Relaxed crystal structures

BaLaZnOsO6 (R3), relaxed in r2SCAN:
{"group": "R3", "cell": {"a": 5.698, "c": 13.777}, "sites": [["Ba", "3a", 0, 0, 0.25], ["La", "3a", 0, 0, 0.749], ["Zn", "3a", 0, 0, 0.4985], ["Os", "3a", 0, 0, -0.0005], ["O", "9b", 0.2308, 0.321, 0.0816], ["O", "9b", 0.8021, 0.6775, 0.9188]]}

Ba4ZnTiOs2O12 (R-3m), relaxed in r2SCAN:
{"group": "R-3m", "cell": {"a": 5.696, "c": 27.946}, "sites": [["Ba", "6c", 0, 0, 0.1236], ["Ba", "6c", 0, 0, 0.3734], ["Zn", "3a", 0, 0, 0], ["Ti", "3b", 0, 0, 0.5], ["Os", "6c", 0, 0, 0.2492], ["O", "18h", 0.8271, 0.1729, 0.0446], ["O", "18h", 0.499, 0.501, 0.1261]]}

Ba4ZnTiOs2O12 (R-3m), relaxed in r2SCAN+U:
{"group": "R-3m", "cell": {"a": 5.698, "c": 27.954}, "sites": [["Ba", "6c", 0, 0, 0.1236], ["Ba", "6c", 0, 0, 0.3734], ["Zn", "3a", 0, 0, 0], ["Ti", "3b", 0, 0, 0.5], ["Os", "6c", 0, 0, 0.2493], ["O", "18h", 0.8271, 0.1729, 0.0446], ["O", "18h", 0.499, 0.501, 0.126]]}

Ba4ZnTiOs2O12 (P4/mmm), relaxed in r2SCAN:
{"group": "P4/mmm", "cell": {"a": 5.69, "c": 8.061}, "sites": [["Ba", "4i", 0, 0.5, 0.2562], ["Ti", "1a", 0, 0, 0], ["Zn", "1d", 0.5, 0.5, 0.5], ["Os", "1b", 0, 0, 0.5], ["Os", "1c", 0.5, 0.5, 0], ["O", "2g", 0, 0, 0.2486], ["O", "2h", 0.5, 0.5, 0.2398], ["O", "4j", 0.2493, 0.2493, 0], ["O", "4k", 0.2407, 0.2407, 0.5]]}

Sr4ZnBeIr2O12 (P-1), relaxed in r2SCAN:
{"group": "P-1", "cell": {"a": 5.423, "b": 5.463, "c": 9.43, "alpha": 76.11, "beta": 75.66, "gamma": 61.66}, "sites": [["Sr", "2i", 0.1205, 0.1266, 0.619], ["Sr", "2i", 0.3714, 0.3709, 0.869], ["Zn", "1a", 0, 0, 0], ["Be", "1h", 0.5, 0.5, 0.5], ["Ir", "2i", 0.2596, 0.2565, 0.2575], ["O", "2i", 0.1199, 0.6366, 0.6348], ["O", "2i", 0.1403, 0.6251, 0.1424], ["O", "2i", 0.1772, 0.1385, 0.1076], ["O", "2i", 0.3609, 0.854, 0.8494], ["O", "2i", 0.3622, 0.3889, 0.3999], ["O", "2i", 0.3734, 0.8862, 0.3709]]}

Sr4ZnTiOs2O12 (P-1), relaxed in r2SCAN+U:
{"group": "P-1", "cell": {"a": 5.558, "b": 5.591, "c": 9.633, "alpha": 73.61, "beta": 73.25, "gamma": 60.21}, "sites": [["Sr", "2i", 0.1215, 0.1241, 0.6325], ["Sr", "2i", 0.3744, 0.3732, 0.8821], ["Zn", "1a", 0, 0, 0], ["Ti", "1h", 0.5, 0.5, 0.5], ["Os", "2i", 0.2502, 0.248, 0.2517], ["O", "2i", 0.0713, 0.1599, 0.144], ["O", "2i", 0.1134, 0.6026, 0.6081], ["O", "2i", 0.1468, 0.6126, 0.1333], ["O", "2i", 0.3628, 0.8701, 0.3762], ["O", "2i", 0.3983, 0.9025, 0.8805], ["O", "2i", 0.4262, 0.3467, 0.3667]]}

Sr4ZnTiOs2O12 (P-1), relaxed in r2SCAN:
{"group": "P-1", "cell": {"a": 5.556, "b": 5.588, "c": 9.633, "alpha": 73.63, "beta": 73.26, "gamma": 60.22}, "sites": [["Sr", "2i", 0.1218, 0.1243, 0.6322], ["Sr", "2i", 0.3744, 0.3735, 0.8817], ["Zn", "1a", 0, 0, 0], ["Ti", "1h", 0.5, 0.5, 0.5], ["Os", "2i", 0.2502, 0.2478, 0.2518], ["O", "2i", 0.0714, 0.1587, 0.1444], ["O", "2i", 0.1133, 0.6046, 0.6076], ["O", "2i", 0.1445, 0.6129, 0.1337], ["O", "2i", 0.3652, 0.8697, 0.3759], ["O", "2i", 0.3989, 0.9007, 0.8811], ["O", "2i", 0.4253, 0.3479, 0.3666]]}
